Relaxed structures from a DFT study of interstitial H in amorphous In-Ga-Zn oxide (In:Ga:Zn = 5:1:3)

They can include metastable forms and reference structures, such as a clean host or a free molecule. Learned potentials proposed many of the starting structures, and made any amorphous part.

A periodic cell (Ga8HIn40O96Zn24, charge +1), relaxed in r2SCAN:
169
Lattice="12.9606 0 0 0 12.9606 0 0 0 12.9606" pbc="T T T"
O 10.478 2.203 0.084
O 2.036 4.795 0.417
In 2.277 6.952 0.388
Zn 7.998 11.737 0.413
In 11.488 0.33 0.467
In 6.557 4.04 0.456
O 4.518 10.367 0.605
Zn 11.203 3.9 0.728
Ga 3.617 3.536 0.845
O 6.686 7.679 0.811
O 8.928 9.924 0.816
O 0.447 0.958 0.862
O 4.725 5.076 0.87
O 10.547 5.768 1.063
O 6.467 12.759 1.226
Zn 0.924 11.807 1.339
O 9.81 12.347 1.302
O 5.298 2.495 1.372
O 11.661 9.011 1.558
Zn 3.028 9.561 1.681
O 2.734 12.638 1.663
O 0.731 6.813 1.861
Ga 10.412 10.514 1.883
Zn 11.715 7.051 1.996
O 3.543 7.557 2.02
O 12.415 3.61 2.163
Zn 5.412 11.327 2.215
Zn 1.705 1.326 2.303
In 1.077 4.75 2.289
O 7.293 4.924 2.258
In 5.452 6.451 2.282
O 2.662 3.08 2.429
In 7.842 8.786 2.36
Zn 9.217 5.497 2.48
Zn 9.403 0.719 2.641
O 1.475 10.365 2.627
O 11.955 11.339 2.706
In 6.031 1.219 2.857
O 11.198 1.278 3.151
O 7.99 1.817 3.321
O 4.03 10.245 3.293
O 6.8 10.43 3.336
O 8.832 7.143 3.425
O 9.495 9.87 3.391
In 12.794 9.422 3.503
Ga 11.595 2.972 3.668
Zn 7.329 3.688 3.745
O 6.238 7.766 3.682
In 2.796 11.916 3.727
O 10.136 4.143 3.828
In 2.56 7.225 3.824
O 4.949 12.759 3.79
O 11.697 7.511 3.94
O 1.158 0.459 3.986
In 3.861 3.669 4.071
O 1.761 5.324 4.125
O 4.498 5.636 4.123
In 11.641 12.489 4.349
O 9.54 12.565 4.418
O 5.696 2.748 4.486
In 5.278 9.385 4.666
In 10.034 8.381 4.836
In 8.246 10.999 4.801
O 1.09 8.247 4.858
O 12.817 2.95 5.077
Zn 8.529 1.053 5.177
In 7.498 6.85 5.172
O 11.54 10.002 5.268
O 7.537 4.722 5.401
O 3.743 8.104 5.406
Ga 0.745 1.385 5.53
O 8.053 8.99 5.533
O 2.679 3.136 5.614
Zn 12.597 7.106 5.668
O 3.168 12.196 5.748
In 9.674 4.556 5.774
In 5.192 12.56 5.913
O 7.318 12.64 5.928
In 1.152 4.513 5.976
O 12.311 0.229 6.143
In 4.427 6.227 6.206
O 9.476 6.696 6.214
O 8.707 2.487 6.352
O 12.23 5.38 6.386
O 5.556 10.46 6.464
In 6.585 3.053 6.673
O 1.173 10.511 6.673
O 2.392 6.23 6.842
O 6.191 7.106 6.796
In 2.086 8.576 6.783
Ga 12.401 9.989 6.896
O 1.715 1.338 7.11
O 5.207 1.384 7.112
O 4.857 4.287 7.143
Zn 3.51 2.386 7.157
Zn 7.244 9.55 7.216
O 12.87 8.222 7.39
O 8.78 10.718 7.452
In 1.96 12.202 7.481
O 9.949 4.388 7.804
Zn 8.02 12.447 7.825
Zn 11.605 12.92 7.95
H 4.918 4.632 8.062
O 1.122 4.088 8.216
O 11.556 10.939 8.199
In 12.001 4.539 8.334
In 9.338 2.418 8.443
In 9.548 6.497 8.374
O 3.163 8.95 8.504
O 9.703 0.341 8.581
O 3.676 12.079 8.607
O 7.199 2.809 8.712
O 10.352 8.377 8.716
Ga 9.953 10.152 8.722
In 4.752 10.321 8.661
O 11.806 2.499 8.873
In 2.334 5.749 8.893
In 6.261 7.146 8.938
O 6.471 9.174 8.916
In 1.078 2.017 9.03
O 6.481 12.227 8.983
O 0.446 12.897 8.958
O 4.452 6.113 9.117
In 4.931 0.675 9.203
O 3.387 2.158 9.2
O 7.819 5.828 9.261
O 11.253 6.021 9.614
In 12.325 8.016 9.557
O 1.267 7.188 9.869
In 7.438 4.009 10.429
O 9.414 2.918 10.508
O 0.434 9.815 10.488
O 9.805 10.624 10.48
Zn 9.813 12.551 10.486
In 2.39 8.841 10.552
Zn 3.816 3.189 10.769
O 2.722 4.852 10.756
O 4.112 10.092 10.828
In 0.148 11.877 10.772
Zn 6.847 11.883 10.837
In 11.487 2.527 11.012
Ga 4.467 5.923 11.021
O 0.72 2.487 11.052
O 6.106 7.2 11.143
O 11.491 0.347 11.217
O 5.413 4.332 11.177
O 5.144 0.063 11.325
O 1.979 12.54 11.546
Zn 1.056 4.338 11.713
O 9.107 7.603 11.724
O 12.022 7.735 11.671
O 8.351 12.864 11.723
In 10.696 6.201 11.821
O 3.652 7.386 11.828
Zn 8.893 9.537 11.783
O 11.997 4.465 11.92
O 7.032 10.304 11.909
Zn 8.808 1.756 12.095
O 7.059 2.471 12.153
In 5.408 8.983 12.175
In 3.703 11.732 12.2
Zn 1.696 1.316 12.348
O 8.005 5.087 12.262
Ga 7.553 6.856 12.264
O 3.351 2.338 12.452
In 12.753 9.306 12.707
Zn 5.755 1.15 12.808
O 1.849 8.997 12.886
O 12.558 11.382 12.869

A periodic cell (Ga8HIn40O96Zn24, charge +1), relaxed in HSE06:
169
Lattice="12.9606 0 0 0 12.9606 0 0 0 12.9606" pbc="T T T"
O 10.503 2.196 0.056
In 11.493 0.313 0.402
O 2.041 4.804 0.424
In 2.299 6.947 0.404
Zn 8.015 11.748 0.411
In 6.548 4.037 0.458
O 4.492 10.379 0.561
Zn 11.237 3.893 0.726
O 6.688 7.677 0.815
O 8.927 9.943 0.823
O 0.421 0.959 0.875
Ga 3.619 3.526 0.859
O 4.729 5.063 0.898
O 10.562 5.768 1.063
O 6.472 12.758 1.224
O 9.846 12.361 1.3
O 5.299 2.486 1.363
Zn 0.916 11.815 1.368
O 11.672 9.027 1.551
Zn 3.018 9.577 1.672
O 2.686 12.675 1.765
O 0.751 6.806 1.87
Ga 10.419 10.52 1.888
Zn 11.733 7.061 1.999
O 3.544 7.56 2.035
O 12.417 3.645 2.198
O 7.296 4.917 2.247
Zn 5.397 11.336 2.199
In 1.093 4.755 2.295
In 5.45 6.448 2.291
Zn 1.652 1.338 2.353
O 2.66 3.089 2.443
In 7.844 8.781 2.35
Zn 9.219 5.509 2.481
Zn 9.42 0.74 2.635
O 1.462 10.349 2.641
O 11.945 11.336 2.748
In 6.023 1.221 2.845
O 11.171 1.338 3.215
O 7.973 1.812 3.312
O 4.024 10.269 3.281
O 6.792 10.408 3.305
O 8.815 7.154 3.428
O 9.492 9.861 3.379
In 12.778 9.435 3.523
Ga 11.597 3.023 3.708
Zn 7.295 3.691 3.739
O 6.229 7.759 3.688
In 2.781 11.921 3.749
In 2.534 7.233 3.813
O 4.976 12.758 3.791
O 10.135 4.178 3.861
O 11.687 7.524 3.941
O 1.101 0.459 4.034
In 3.853 3.667 4.082
O 1.769 5.333 4.127
O 4.505 5.619 4.118
In 11.637 12.546 4.338
O 9.533 12.559 4.398
O 5.678 2.742 4.474
In 5.258 9.381 4.635
In 8.235 10.998 4.744
In 10.024 8.383 4.831
O 1.084 8.253 4.856
O 12.821 2.979 5.109
Zn 8.505 1.045 5.159
In 7.493 6.869 5.177
O 11.533 9.951 5.293
O 7.505 4.735 5.393
O 3.728 8.103 5.382
O 8.061 9.01 5.521
Ga 0.701 1.397 5.566
O 2.689 3.156 5.632
Zn 12.588 7.125 5.672
O 3.18 12.218 5.748
In 9.601 4.551 5.782
In 5.207 12.556 5.893
O 7.327 12.602 5.914
In 1.177 4.531 5.986
O 12.262 0.253 6.154
In 4.427 6.231 6.175
O 9.459 6.693 6.222
O 8.658 2.48 6.351
O 12.289 5.408 6.42
O 5.531 10.451 6.432
In 6.565 3.058 6.681
O 1.176 10.523 6.671
O 2.417 6.231 6.848
O 6.18 7.092 6.786
In 2.076 8.575 6.767
Ga 12.408 9.991 6.905
O 1.705 1.335 7.118
O 5.212 1.373 7.102
O 4.864 4.302 7.138
Zn 3.507 2.376 7.164
Zn 7.234 9.578 7.2
O 12.891 8.235 7.406
O 8.779 10.694 7.505
In 1.971 12.205 7.475
O 9.972 4.373 7.781
Zn 8.041 12.436 7.814
H 4.918 4.655 8.049
Zn 11.606 12.91 7.963
O 1.14 4.087 8.227
O 11.558 10.932 8.208
In 12.018 4.536 8.322
In 9.316 2.431 8.438
In 9.571 6.485 8.375
O 3.128 8.932 8.491
O 9.704 0.367 8.579
In 4.716 10.272 8.617
O 3.674 12.041 8.613
O 7.206 2.859 8.707
O 10.374 8.358 8.731
Ga 9.969 10.129 8.742
O 11.836 2.517 8.887
In 2.346 5.748 8.888
In 6.266 7.134 8.926
O 6.429 9.156 8.878
In 1.078 2.017 9.037
O 6.501 12.255 8.976
O 0.472 12.889 8.966
O 4.461 6.114 9.12
In 4.927 0.643 9.18
O 3.404 2.126 9.205
O 7.838 5.849 9.26
O 11.264 6.005 9.608
In 12.339 7.999 9.556
O 1.269 7.167 9.871
In 7.435 4.025 10.432
O 9.42 2.925 10.492
O 0.456 9.81 10.491
O 9.806 10.616 10.49
Zn 9.822 12.541 10.475
In 2.383 8.806 10.552
O 2.731 4.85 10.743
Zn 3.814 3.182 10.771
O 4.112 10.039 10.792
In 0.177 11.864 10.768
Zn 6.871 11.876 10.819
In 11.493 2.534 11.001
Ga 4.469 5.918 11.013
O 0.723 2.471 11.056
O 6.113 7.209 11.138
O 11.512 0.336 11.187
O 5.414 4.333 11.175
O 5.15 0.059 11.305
O 1.983 12.514 11.591
Zn 1.076 4.321 11.715
O 12.019 7.755 11.661
O 8.365 12.866 11.72
In 10.724 6.211 11.831
O 3.66 7.369 11.836
O 9.118 7.583 11.757
Zn 8.895 9.524 11.795
O 12.001 4.466 11.916
O 7.026 10.291 11.894
Zn 8.814 1.769 12.072
In 3.734 11.689 12.086
O 7.066 2.479 12.161
In 5.413 8.976 12.165
O 7.973 5.083 12.26
Ga 7.55 6.851 12.264
Zn 1.695 1.302 12.373
O 3.333 2.35 12.461
In 12.765 9.306 12.707
Zn 5.781 1.136 12.799
O 1.844 8.964 12.878
O 12.573 11.375 12.865

A periodic cell (Ga8HIn40O96Zn24, charge -1), relaxed in r2SCAN:
169
Lattice="12.9606 0 0 0 12.9606 0 0 0 12.9606" pbc="T T T"
O 10.453 2.234 0.089
In 6.586 4.02 0.433
O 2.058 4.821 0.394
In 2.268 6.963 0.399
Zn 8.007 11.723 0.412
In 11.481 0.394 0.567
Zn 11.182 3.936 0.726
O 4.545 10.319 0.668
Ga 3.647 3.528 0.822
O 4.759 5.065 0.842
O 6.695 7.67 0.819
O 8.938 9.913 0.835
O 0.492 0.91 0.873
O 10.521 5.79 1.046
O 5.304 2.439 1.186
O 6.469 12.729 1.204
O 9.801 12.334 1.321
Zn 0.919 11.813 1.353
O 11.669 9.023 1.586
O 2.818 12.581 1.564
Zn 3.045 9.523 1.741
O 0.682 6.776 1.808
Ga 10.423 10.524 1.908
Zn 11.694 7.049 1.997
O 3.533 7.534 2.04
O 12.434 3.573 2.108
Zn 1.811 1.329 2.245
Zn 5.44 11.299 2.25
In 1.078 4.739 2.255
O 7.287 4.907 2.256
In 5.472 6.416 2.289
O 2.672 3.097 2.386
In 7.849 8.775 2.376
Zn 9.207 5.466 2.491
O 1.49 10.393 2.639
Zn 9.338 0.68 2.687
In 5.978 1.237 2.781
O 11.96 11.339 2.754
O 11.2 1.255 2.994
O 7.954 1.806 3.287
O 8.852 7.144 3.41
O 9.499 9.879 3.412
O 4.037 10.193 3.36
O 6.819 10.417 3.362
In 12.818 9.415 3.525
Ga 11.566 2.945 3.607
O 10.178 4.185 3.748
O 6.268 7.737 3.695
In 2.835 11.902 3.726
Zn 7.283 3.651 3.785
O 4.97 12.728 3.776
O 1.229 0.458 3.905
In 2.686 7.161 3.918
O 11.717 7.499 3.934
O 5.518 2.821 4.094
O 1.766 5.271 4.121
O 4.44 5.728 4.133
In 3.738 3.766 4.165
In 11.674 12.589 4.336
O 9.57 12.614 4.469
In 5.326 9.348 4.716
O 1.144 8.205 4.836
In 10.038 8.363 4.838
In 8.281 11.023 4.817
O 12.752 2.901 5.024
In 7.542 6.784 5.177
Zn 8.573 1.163 5.306
O 11.538 9.92 5.281
O 2.412 2.887 5.447
O 7.646 4.659 5.415
Ga 0.917 1.454 5.454
O 3.809 8.079 5.53
O 8.037 8.994 5.545
H 7.206 2.048 5.698
Zn 12.615 7.094 5.653
O 3.168 12.224 5.748
In 9.825 4.476 5.775
In 5.214 12.576 5.919
In 1.075 4.463 5.952
O 7.355 12.592 5.97
O 12.504 0.155 6.114
O 9.744 2.36 6.237
O 9.517 6.697 6.189
O 12.176 5.358 6.357
In 4.438 6.163 6.364
O 5.537 10.467 6.496
O 1.171 10.469 6.642
O 4.564 4.114 6.701
In 6.382 3.142 6.767
O 2.321 6.211 6.814
O 6.26 7.009 6.822
In 2.094 8.553 6.797
Ga 12.401 9.946 6.894
Zn 3.441 2.429 7.124
O 1.709 1.325 7.166
O 5.071 1.314 7.201
Zn 7.236 9.559 7.23
O 12.88 8.183 7.393
In 1.885 12.196 7.441
O 8.759 10.709 7.532
O 9.94 4.491 7.865
Zn 7.988 12.445 7.877
Zn 11.603 12.911 7.863
O 1.099 4.089 8.186
O 11.562 10.931 8.167
In 9.488 2.418 8.341
In 11.992 4.574 8.361
In 9.553 6.531 8.354
O 3.128 8.956 8.534
O 9.718 0.299 8.601
O 7.357 2.882 8.592
O 10.371 8.395 8.73
In 4.723 10.312 8.683
O 3.533 11.99 8.662
Ga 9.974 10.169 8.757
O 11.812 2.534 8.894
In 2.317 5.751 8.87
O 6.445 9.168 8.92
In 1.05 2.006 9.045
In 6.272 7.137 8.955
O 6.398 12.209 8.995
O 0.384 12.893 8.975
O 4.396 6.245 9.08
In 4.754 0.59 9.232
O 3.309 2.151 9.239
O 7.857 5.885 9.326
O 11.274 6.064 9.638
In 12.335 8.029 9.585
O 1.266 7.189 9.889
In 7.488 4.004 10.374
O 9.433 2.881 10.458
O 0.425 9.825 10.508
O 9.881 10.625 10.527
Zn 9.826 12.561 10.502
In 2.39 8.854 10.575
Zn 3.84 3.214 10.738
O 2.724 4.867 10.724
In 0.117 11.891 10.801
Zn 6.8 11.864 10.84
O 4.098 10.113 10.888
In 11.477 2.537 11.03
Ga 4.45 5.943 10.975
O 0.691 2.498 11.061
O 5.43 4.361 11.085
O 6.097 7.208 11.154
O 5.088 0.015 11.346
O 11.478 0.367 11.287
O 1.97 12.527 11.541
Zn 1.075 4.336 11.715
O 9.101 7.612 11.732
O 12.011 7.76 11.699
O 8.325 12.85 11.711
In 10.694 6.216 11.819
O 3.644 7.388 11.837
Zn 8.914 9.542 11.801
O 11.998 4.482 11.919
O 7.046 10.291 11.908
Zn 8.821 1.744 12.049
O 7.081 2.485 12.058
O 8.02 5.083 12.245
In 5.403 8.984 12.188
Zn 1.683 1.312 12.314
Ga 7.55 6.848 12.261
O 3.278 2.391 12.404
In 3.655 11.743 12.355
Zn 5.818 1.122 12.731
In 12.752 9.322 12.732
O 1.849 9.015 12.914
O 12.535 11.389 12.901

A periodic cell (Ga8HIn40O96Zn24, charge -1), relaxed in HSE06:
169
Lattice="12.9606 0 0 0 12.9606 0 0 0 12.9606" pbc="T T T"
O 10.483 2.215 0.065
In 6.575 4.013 0.438
O 2.061 4.84 0.392
In 2.285 6.967 0.413
Zn 8.025 11.733 0.414
In 11.49 0.361 0.498
O 4.522 10.331 0.629
Zn 11.209 3.921 0.725
Ga 3.644 3.523 0.826
O 6.697 7.669 0.827
O 8.932 9.931 0.849
O 0.466 0.917 0.876
O 4.762 5.053 0.87
O 10.532 5.783 1.047
O 5.296 2.425 1.154
O 6.474 12.727 1.198
O 9.835 12.348 1.322
Zn 0.943 11.821 1.352
O 11.674 9.043 1.577
Zn 3.036 9.538 1.74
O 2.786 12.62 1.657
O 0.686 6.775 1.793
Ga 10.426 10.529 1.923
Zn 11.702 7.065 1.997
O 12.429 3.607 2.147
O 3.53 7.538 2.057
In 1.078 4.755 2.243
O 7.287 4.908 2.245
Zn 5.427 11.311 2.24
Zn 1.765 1.339 2.281
In 5.472 6.412 2.299
O 2.649 3.111 2.377
In 7.848 8.771 2.375
Zn 9.208 5.476 2.499
O 1.476 10.384 2.648
Zn 9.357 0.713 2.682
In 5.965 1.242 2.759
O 11.943 11.331 2.807
O 11.186 1.306 3.06
O 7.932 1.809 3.272
O 4.037 10.221 3.346
O 6.809 10.397 3.34
O 8.836 7.155 3.417
O 9.493 9.871 3.409
In 12.807 9.43 3.542
Ga 11.569 2.988 3.65
O 6.255 7.729 3.705
In 2.829 11.922 3.732
Zn 7.237 3.659 3.781
O 10.181 4.218 3.788
O 4.998 12.738 3.781
In 2.675 7.155 3.92
O 11.708 7.52 3.932
O 1.209 0.478 3.951
O 5.47 2.841 4.01
In 3.703 3.766 4.144
O 1.754 5.277 4.11
O 4.42 5.717 4.131
In 11.651 12.63 4.337
O 9.547 12.61 4.447
In 5.302 9.347 4.691
O 1.146 8.21 4.833
In 10.029 8.364 4.839
In 8.262 11.024 4.772
O 12.747 2.931 5.07
In 7.536 6.805 5.187
Zn 8.527 1.161 5.286
O 11.537 9.872 5.314
O 7.613 4.678 5.405
Ga 0.885 1.47 5.483
O 2.417 2.92 5.472
O 3.8 8.075 5.513
O 8.046 9.014 5.538
H 7.083 2.051 5.622
Zn 12.611 7.118 5.654
O 3.187 12.212 5.743
In 9.747 4.474 5.787
In 5.226 12.573 5.904
In 1.091 4.487 5.96
O 7.36 12.566 5.969
O 12.461 0.179 6.119
O 9.497 6.701 6.201
O 9.643 2.377 6.256
In 4.447 6.146 6.329
O 12.228 5.394 6.39
O 5.524 10.459 6.467
O 4.604 4.116 6.739
O 1.174 10.48 6.65
In 6.401 3.131 6.795
O 2.353 6.202 6.814
O 6.245 6.996 6.816
In 2.093 8.556 6.78
Ga 12.411 9.946 6.912
Zn 3.457 2.439 7.128
O 1.712 1.318 7.165
O 5.073 1.292 7.199
Zn 7.231 9.582 7.219
O 12.909 8.195 7.411
In 1.911 12.197 7.431
O 8.759 10.686 7.589
O 9.968 4.495 7.853
Zn 8.008 12.434 7.875
Zn 11.612 12.896 7.878
O 1.113 4.09 8.197
O 11.567 10.92 8.187
In 9.497 2.426 8.353
In 12.011 4.579 8.351
In 9.574 6.521 8.363
O 3.103 8.947 8.52
O 9.726 0.313 8.607
O 7.377 2.907 8.599
In 4.702 10.273 8.643
O 10.397 8.374 8.743
O 3.538 11.96 8.666
Ga 9.99 10.143 8.782
O 11.825 2.55 8.896
In 2.334 5.751 8.862
In 6.273 7.123 8.945
O 6.41 9.145 8.888
In 1.059 2.006 9.039
O 6.412 12.217 8.99
O 0.416 12.887 8.979
O 4.398 6.263 9.099
In 4.761 0.561 9.207
O 3.325 2.12 9.242
O 7.868 5.893 9.318
O 11.29 6.05 9.642
In 12.354 8.012 9.585
O 1.274 7.17 9.888
In 7.488 4.016 10.383
O 9.446 2.892 10.454
O 0.45 9.817 10.508
O 9.881 10.608 10.543
Zn 9.838 12.543 10.495
In 2.391 8.821 10.567
Zn 3.836 3.21 10.732
O 2.733 4.866 10.708
In 0.148 11.874 10.789
Zn 6.824 11.851 10.825
O 4.103 10.065 10.857
O 0.692 2.483 11.05
In 11.489 2.538 11.019
Ga 4.453 5.939 10.974
O 5.431 4.36 11.078
O 6.108 7.212 11.155
O 5.095 0.01 11.325
O 11.503 0.351 11.257
O 1.973 12.501 11.59
Zn 1.098 4.317 11.713
O 12.014 7.778 11.691
O 8.339 12.848 11.709
In 10.729 6.223 11.832
O 3.654 7.376 11.848
O 9.115 7.587 11.769
Zn 8.914 9.524 11.82
O 12.002 4.476 11.919
O 7.04 10.273 11.897
Zn 8.831 1.753 12.031
O 7.093 2.492 12.063
O 7.985 5.076 12.247
In 5.41 8.971 12.181
In 3.689 11.691 12.245
Zn 1.679 1.303 12.328
Ga 7.55 6.841 12.269
O 3.246 2.415 12.401
Zn 5.847 1.106 12.716
In 12.767 9.32 12.736
O 1.849 8.995 12.904
O 12.559 11.381 12.894

A periodic cell (Ga8HIn40O96Zn24, charge +1), relaxed in r2SCAN:
169
Lattice="12.9606 0 0 0 12.9606 0 0 0 12.9606" pbc="T T T"
O 10.45 2.232 0.082
In 6.535 4.061 0.43
O 2.034 4.778 0.421
In 2.266 6.946 0.416
Zn 8.011 11.725 0.436
In 11.464 0.359 0.492
O 4.491 10.404 0.625
Zn 11.205 3.912 0.758
O 6.672 7.686 0.809
O 8.952 9.915 0.832
O 0.415 1.014 0.86
Ga 3.618 3.504 0.91
O 4.7 5.058 0.91
O 10.526 5.776 1.064
O 6.474 12.747 1.217
O 5.308 2.467 1.299
O 9.813 12.336 1.329
Zn 0.885 11.795 1.379
O 11.674 9.014 1.583
Zn 3.02 9.552 1.709
O 2.679 12.644 1.688
O 0.702 6.782 1.841
Ga 10.437 10.515 1.909
Zn 11.71 7.04 2.01
O 3.525 7.557 2.049
O 12.396 3.668 2.214
O 7.281 4.922 2.239
Zn 5.413 11.306 2.237
Zn 1.692 1.342 2.306
In 1.1 4.751 2.307
In 5.438 6.44 2.288
In 7.846 8.784 2.368
O 2.668 3.081 2.474
Zn 9.194 5.497 2.473
Zn 9.397 0.684 2.686
O 1.472 10.357 2.654
O 11.972 11.343 2.747
In 5.999 1.215 2.825
O 11.197 1.315 3.072
O 7.973 1.776 3.334
O 4.015 10.216 3.349
O 6.819 10.433 3.344
O 8.826 7.138 3.431
O 9.518 9.853 3.408
In 12.803 9.4 3.538
Ga 11.56 2.991 3.689
Zn 7.322 3.661 3.707
O 6.235 7.765 3.664
In 2.77 11.905 3.731
O 4.937 12.722 3.748
O 10.073 4.128 3.829
In 2.662 7.181 3.918
O 1.074 0.457 3.97
O 11.707 7.482 3.95
O 4.458 5.683 4.138
In 3.827 3.714 4.193
O 1.766 5.298 4.168
In 11.773 12.628 4.32
O 5.655 2.731 4.359
O 9.636 12.591 4.487
In 5.296 9.355 4.694
In 8.318 10.995 4.792
O 1.139 8.227 4.872
In 10.033 8.344 4.856
Zn 8.51 1.047 5.187
O 12.675 2.923 5.173
In 7.466 6.844 5.164
O 11.553 9.895 5.308
O 2.378 2.86 5.386
O 7.504 4.716 5.361
Ga 0.888 1.468 5.53
O 3.802 8.058 5.525
O 8.007 8.98 5.517
Zn 12.625 7.127 5.683
O 3.123 12.347 5.734
In 9.632 4.559 5.774
In 5.196 12.514 5.858
O 7.334 12.589 5.896
In 1.076 4.489 5.975
O 12.451 0.241 6.175
O 9.436 6.692 6.227
O 8.617 2.491 6.369
O 12.175 5.408 6.388
In 4.425 6.119 6.359
O 5.511 10.466 6.484
In 6.5 3.123 6.626
O 4.604 4.059 6.733
O 1.204 10.524 6.681
O 6.21 7.028 6.827
In 2.112 8.573 6.812
Zn 3.526 2.291 6.885
O 2.332 6.187 6.853
Ga 12.436 9.971 6.911
O 5.238 1.341 7.002
Zn 7.231 9.564 7.205
O 1.801 1.37 7.26
O 12.913 8.213 7.428
O 8.819 10.676 7.399
In 1.999 12.202 7.53
O 9.879 4.389 7.808
Zn 8.09 12.415 7.762
Zn 11.584 12.858 7.879
O 1.05 4.066 8.2
O 11.562 10.909 8.203
In 11.932 4.572 8.321
In 9.264 2.405 8.43
In 9.506 6.504 8.387
O 3.115 9.075 8.543
O 9.719 0.336 8.555
O 3.78 12.221 8.606
O 7.061 2.743 8.73
O 10.357 8.36 8.719
Ga 9.954 10.13 8.713
In 4.752 10.383 8.699
H 4.493 3.232 8.771
O 11.695 2.537 8.884
In 2.296 5.717 8.898
In 6.241 7.164 8.947
O 6.457 9.195 8.901
In 0.819 2.009 8.972
O 6.606 12.197 8.982
O 0.406 12.863 8.962
In 5.212 0.76 9.118
O 4.382 6.222 9.107
O 3.967 2.517 9.179
O 7.784 5.819 9.271
O 11.212 6.018 9.637
In 12.325 8.005 9.579
O 1.269 7.183 9.894
In 7.407 4.014 10.421
O 9.36 2.912 10.483
O 0.417 9.814 10.519
O 9.769 10.633 10.459
Zn 9.817 12.559 10.477
In 2.383 8.85 10.582
O 2.706 4.852 10.76
O 4.119 10.113 10.849
In 0.126 11.875 10.796
Zn 6.882 11.863 10.854
O 0.709 2.496 10.994
In 11.432 2.555 11.037
Zn 3.829 3.245 10.982
Ga 4.446 5.986 10.995
O 6.092 7.244 11.138
O 11.481 0.371 11.23
O 5.418 4.423 11.229
O 5.183 0.085 11.274
O 1.975 12.55 11.527
Zn 1.038 4.343 11.726
O 9.087 7.613 11.708
O 11.997 7.739 11.687
O 8.371 12.867 11.742
In 10.667 6.206 11.841
Zn 8.9 9.543 11.797
O 11.985 4.463 11.935
O 3.643 7.409 11.862
O 7.036 10.306 11.946
Zn 8.783 1.765 12.099
O 7.04 2.495 12.104
In 5.397 9.001 12.218
In 3.723 11.774 12.174
Zn 1.627 1.31 12.333
O 8.011 5.102 12.255
Ga 7.535 6.866 12.255
O 3.284 2.305 12.515
In 12.748 9.304 12.726
Zn 5.805 1.121 12.786
O 1.84 8.997 12.905
O 12.54 11.393 12.89
